Relaxed surfaces of Zr3Fe4Sn4 (Pnma)

Miller indices refer to the conventional cell with roughly a = 8.2 Å, b = 8.9 Å, c = 10.7 Å. A slab's termination, or an adsorbate's site, needn't be the most stable one. Unless it was free, the lattice is the bulk crystal's, which may come from another functional.

A (001) slab (16 Fe, 16 Sn and 12 Zr atoms), relaxed in r2SCAN:
44
Lattice="8.2173 0 0 0 9.0048 0 0 0 25.436" pbc="T T F"
Sn 2.24 6.754 7.634
Fe 0.796 2.251 8.001
Sn 7.263 0.391 8.408
Sn 7.263 4.111 8.408
Zr 4.485 5.004 8.551
Zr 4.485 8.503 8.551
Sn 3.245 2.251 8.873
Fe 1.683 4.558 9.129
Fe 1.683 8.949 9.129
Zr 7.822 6.754 9.526
Fe 5.716 2.251 9.748
Fe 2.511 6.754 10.27
Zr 0.389 2.251 10.602
Sn 5.061 6.754 10.814
Fe 6.601 4.583 11.162
Fe 6.601 8.925 11.162
Zr 3.688 0.486 11.375
Zr 3.688 4.017 11.375
Sn 0.979 5.116 11.716
Sn 0.979 8.391 11.716
Sn 6.078 2.251 12.338
Fe 7.156 6.754 12.535
Fe 3.047 6.754 12.9
Sn 1.968 2.251 13.098
Sn 5.087 5.116 13.718
Sn 5.087 8.391 13.718
Zr 7.796 0.485 14.061
Zr 7.796 4.018 14.061
Fe 2.492 4.583 14.272
Fe 2.492 8.924 14.272
Sn 0.951 6.754 14.622
Zr 4.496 2.251 14.832
Fe 6.619 6.754 15.165
Fe 1.604 2.251 15.687
Zr 3.714 6.754 15.909
Fe 5.789 4.558 16.306
Fe 5.789 8.949 16.306
Sn 7.351 2.251 16.561
Zr 0.373 5.004 16.885
Zr 0.373 8.503 16.885
Sn 3.151 0.391 17.027
Sn 3.151 4.111 17.027
Fe 4.902 2.251 17.433
Sn 6.346 6.754 17.801

A (111) slab (32 Fe, 32 Sn and 24 Zr atoms), relaxed in r2SCAN:
88
Lattice="12.1906 0 0 5.539 12.3463 0 0 0 25.1992" pbc="T T F"
Sn 11.8 6.382 7.495
Sn 6.025 12.195 7.459
Zr 10.173 8.699 8.247
Sn 8.985 2.002 8.28
Zr 6.252 3.062 8.306
Fe 10.388 4.294 8.349
Fe 14.28 6.466 8.353
Zr 5.261 6.662 8.419
Sn 3.516 4.264 8.534
Sn 12.543 10.533 8.474
Sn 7.903 5.518 8.573
Zr 15.619 11.608 8.738
Fe 10.549 12.266 8.672
Zr 2.419 1.569 8.954
Fe 11.58 1.867 9.017
Sn 8.267 10.884 8.966
Sn 15.358 8.766 9.07
Fe 5.729 9.795 9.135
Fe 7.608 8.127 9.463
Fe 7.306 0.532 9.694
Zr 12.861 4.621 9.709
Fe 10.194 6.323 9.671
Zr 12.696 7.925 10.129
Fe 6.074 12.114 10.233
Fe 3.354 6.344 10.398
Fe 5.566 4.815 10.49
Sn 5.041 1.746 10.551
Fe 7.625 3.152 10.657
Fe 13.93 10.702 10.852
Sn 10.228 4.101 11.048
Sn 5.487 7.743 11.094
Sn 9.754 8.383 11.105
Zr 10.728 11.135 11.11
Zr 9.959 1.171 11.168
Sn 12.939 2.1 11.32
Fe 2.817 0.395 11.486
Sn 16.502 10.728 11.515
Zr 7.93 5.988 11.651
Zr 3.274 3.642 11.843
Zr 7.336 9.917 11.757
Fe 15.083 8.529 11.991
Fe 11.208 6.42 12.117
Sn 13.786 6.016 12.28
Sn 7.381 0.478 12.422
Sn 12.575 9.295 12.779
Sn 6.17 3.757 12.921
Fe 8.748 3.353 13.084
Fe 4.873 1.244 13.211
Zr 4.491 6.131 13.359
Zr 5.969 12.203 13.443
Zr 12.027 3.785 13.55
Fe 4.949 9.379 13.716
Sn 8.993 11.391 13.686
Sn 7.016 7.674 13.881
Zr 9.997 8.602 14.033
Sn 10.202 1.39 14.096
Sn 2.278 2.029 14.106
Zr 14.767 10.984 14.09
Sn 9.728 5.672 14.153
Fe 11.565 11.417 14.35
Fe 12.331 6.621 14.544
Fe 14.39 4.958 14.712
Sn 14.914 8.027 14.651
Fe 4.41 3.429 14.804
Fe 7.23 10.005 14.968
Zr 7.261 1.848 15.073
Fe 9.761 3.45 15.53
Zr 7.096 5.153 15.493
Fe 12.65 9.241 15.508
Fe 12.349 1.646 15.738
Sn 4.598 1.007 16.133
Fe 7.576 12.324 16.067
Fe 8.376 7.905 16.184
Zr 5.346 8.202 16.247
Sn 17.228 11.235 16.234
Fe 14.946 9.853 16.529
Zr 9.875 10.511 16.463
Sn 12.053 4.256 16.628
Sn 4.249 5.508 16.667
Sn 12.953 11.586 16.727
Zr 2.503 3.11 16.782
Fe 5.678 3.308 16.848
Fe 9.567 5.48 16.853
Zr 13.704 6.711 16.895
Sn 10.971 7.771 16.921
Zr 9.785 1.075 16.955
Sn 8.157 3.391 17.708
Sn 7.279 9.924 17.742

A (010) slab (32 Fe, 32 Sn and 24 Zr atoms), relaxed in r2SCAN with the first 44 atoms held:
88
Lattice="8.2173 0 0 0 10.7512 0 0 0 31.3723" pbc="T T F"
Fe 5.694 0.247 12.002
Sn 3.205 0.851 12.002
Fe 1.117 2.53 12.002
Fe 5.226 2.845 12.002
Sn 7.313 4.524 12.002
Fe 1.585 5.128 12.002
Zr 4.579 5.96 12.002
Sn 1.953 7.642 12.002
Sn 6.062 8.485 12.002
Zr 0.47 10.166 12.002
Sn 7.306 1.546 13.64
Sn 3.198 3.829 13.64
Zr 7.764 6.835 13.812
Zr 3.655 9.292 13.812
Fe 1.701 1.063 14.178
Fe 5.81 4.313 14.178
Fe 2.407 6.438 14.33
Fe 6.516 9.688 14.33
Zr 4.562 1.459 14.695
Zr 0.454 3.916 14.695
Sn 5.02 6.922 14.867
Sn 0.911 9.205 14.867
Zr 7.747 0.585 16.505
Sn 2.155 2.266 16.505
Sn 6.264 3.109 16.505
Zr 3.639 4.791 16.505
Fe 6.632 5.623 16.505
Sn 0.904 6.227 16.505
Fe 2.991 7.906 16.505
Fe 7.1 8.221 16.505
Sn 5.013 9.9 16.505
Fe 2.523 10.504 16.505
Sn 5.02 6.922 18.142
Sn 0.911 9.205 18.142
Zr 4.562 1.459 18.314
Zr 0.454 3.916 18.314
Fe 2.407 6.438 18.68
Fe 6.516 9.688 18.68
Fe 1.701 1.063 18.832
Fe 5.81 4.313 18.832
Zr 7.764 6.835 19.198
Zr 3.655 9.292 19.198
Sn 7.306 1.546 19.37
Sn 3.198 3.829 19.37
Sn 2.178 2.22 7.284
Sn 6.287 3.155 7.284
Sn 1.033 6.312 7.334
Sn 5.142 9.814 7.335
Zr 7.813 0.636 7.76
Zr 3.704 4.74 7.759
Fe 3.059 7.951 7.751
Fe 7.167 8.174 7.753
Fe 6.848 5.563 7.988
Fe 2.74 10.564 7.989
Sn 5.069 6.986 9.112
Sn 0.961 9.14 9.111
Zr 4.63 1.418 9.16
Zr 0.521 3.957 9.16
Fe 2.503 6.321 9.729
Fe 6.612 9.806 9.729
Fe 1.651 1.073 9.811
Fe 5.76 4.302 9.811
Zr 7.804 6.819 10.259
Zr 3.696 9.308 10.259
Sn 7.276 1.681 10.433
Sn 3.168 3.695 10.432
Sn 3.212 0.783 20.983
Fe 1.132 2.523 21.02
Fe 5.241 2.852 21.019
Sn 7.321 4.593 20.983
Zr 4.501 5.912 21.04
Sn 1.907 7.685 20.961
Sn 6.015 8.441 20.961
Zr 0.391 10.213 21.038
Fe 5.748 0.264 21.127
Fe 1.639 5.111 21.127
Zr 7.849 7.066 22.79
Zr 3.739 9.062 22.791
Sn 7.398 1.612 23.007
Sn 3.289 3.761 23.005
Fe 1.785 1.293 23.099
Fe 5.892 4.084 23.098
Fe 2.373 6.334 23.222
Fe 6.481 9.79 23.223
Zr 4.63 1.248 23.494
Zr 0.522 4.126 23.494
Sn 5.077 6.609 23.98
Sn 0.967 9.521 23.98

A (011) slab (32 Fe, 32 Sn and 24 Zr atoms, net moment 0.8 μB), relaxed in r2SCAN with the first 34 atoms held:
88
Lattice="8.2173 0 0 0 14.0241 0 0 0 28.2517" pbc="T T F"
Sn 1.953 4.844 11.846
Sn 2.155 11.856 11.846
Zr 0.454 0.259 12.174
Zr 3.655 7.271 12.174
Fe 5.81 0.895 12.316
Fe 6.516 7.907 12.316
Zr 4.579 3.555 12.926
Zr 7.747 10.567 12.926
Sn 3.198 0.87 13.039
Sn 0.911 7.882 13.039
Fe 1.585 2.917 13.46
Fe 2.523 9.929 13.46
Sn 7.313 2.454 13.848
Zr 7.764 5.387 13.752
Sn 5.013 9.466 13.848
Zr 4.562 12.399 13.752
Fe 2.407 5.415 14.403
Fe 1.701 12.427 14.403
Sn 5.02 6.131 14.505
Sn 7.306 13.144 14.505
Fe 5.226 1.167 14.926
Fe 7.1 8.179 14.926
Fe 1.117 0.925 15.129
Fe 2.991 7.937 15.129
Sn 3.198 2.972 15.55
Sn 0.911 9.984 15.55
Fe 5.81 3.688 15.652
Fe 6.516 10.7 15.652
Sn 0.904 6.65 16.207
Sn 3.205 13.662 16.207
Zr 0.454 3.717 16.303
Zr 3.655 10.729 16.303
Fe 6.632 6.187 16.595
Fe 5.694 13.199 16.595
Sn 5.228 0.634 7.503
Sn 7.098 7.646 7.503
Fe 1.301 6.67 7.77
Fe 2.808 13.682 7.77
Fe 7.04 2.541 8.337
Sn 1.09 4.046 8.272
Fe 5.286 9.553 8.337
Sn 3.018 11.058 8.272
Fe 3.043 2.086 8.493
Fe 1.066 9.098 8.493
Fe 6.845 5.154 8.758
Fe 5.481 12.166 8.758
Sn 0.911 0.857 9.194
Sn 3.198 7.869 9.194
Zr 3.674 4.975 9.525
Zr 0.435 11.987 9.525
Fe 6.682 0.399 9.741
Fe 5.644 7.411 9.741
Sn 5.042 2.46 10.13
Sn 7.284 9.472 10.13
Zr 0.397 6.695 10.203
Zr 3.712 13.707 10.203
Fe 2.389 2.392 10.907
Zr 7.829 3.137 10.93
Fe 1.72 9.404 10.907
Zr 4.497 10.149 10.93
Sn 6.048 5.486 11.328
Sn 6.278 12.498 11.328
Sn 7.27 1.236 16.843
Sn 5.056 8.248 16.843
Zr 3.627 5.517 17.209
Zr 0.482 12.529 17.209
Fe 1.607 1.133 17.746
Fe 2.502 8.145 17.746
Zr 4.558 1.842 17.886
Zr 7.768 8.854 17.886
Sn 6.304 4.268 18.26
Sn 6.022 11.28 18.26
Sn 2.012 3.624 18.914
Sn 2.097 10.636 18.914
Fe 5.688 6.767 18.955
Fe 6.638 13.779 18.955
Zr 0.336 6.055 19.109
Zr 3.773 13.067 19.109
Zr 7.771 2.114 19.615
Zr 4.555 9.126 19.615
Fe 2.767 1.372 19.883
Fe 1.342 8.384 19.883
Sn 3.208 6.566 20.22
Sn 0.9 13.578 20.22
Zr 4.47 3.936 20.375
Zr 7.856 10.948 20.375
Sn 5.228 1.115 20.817
Sn 7.098 8.127 20.817
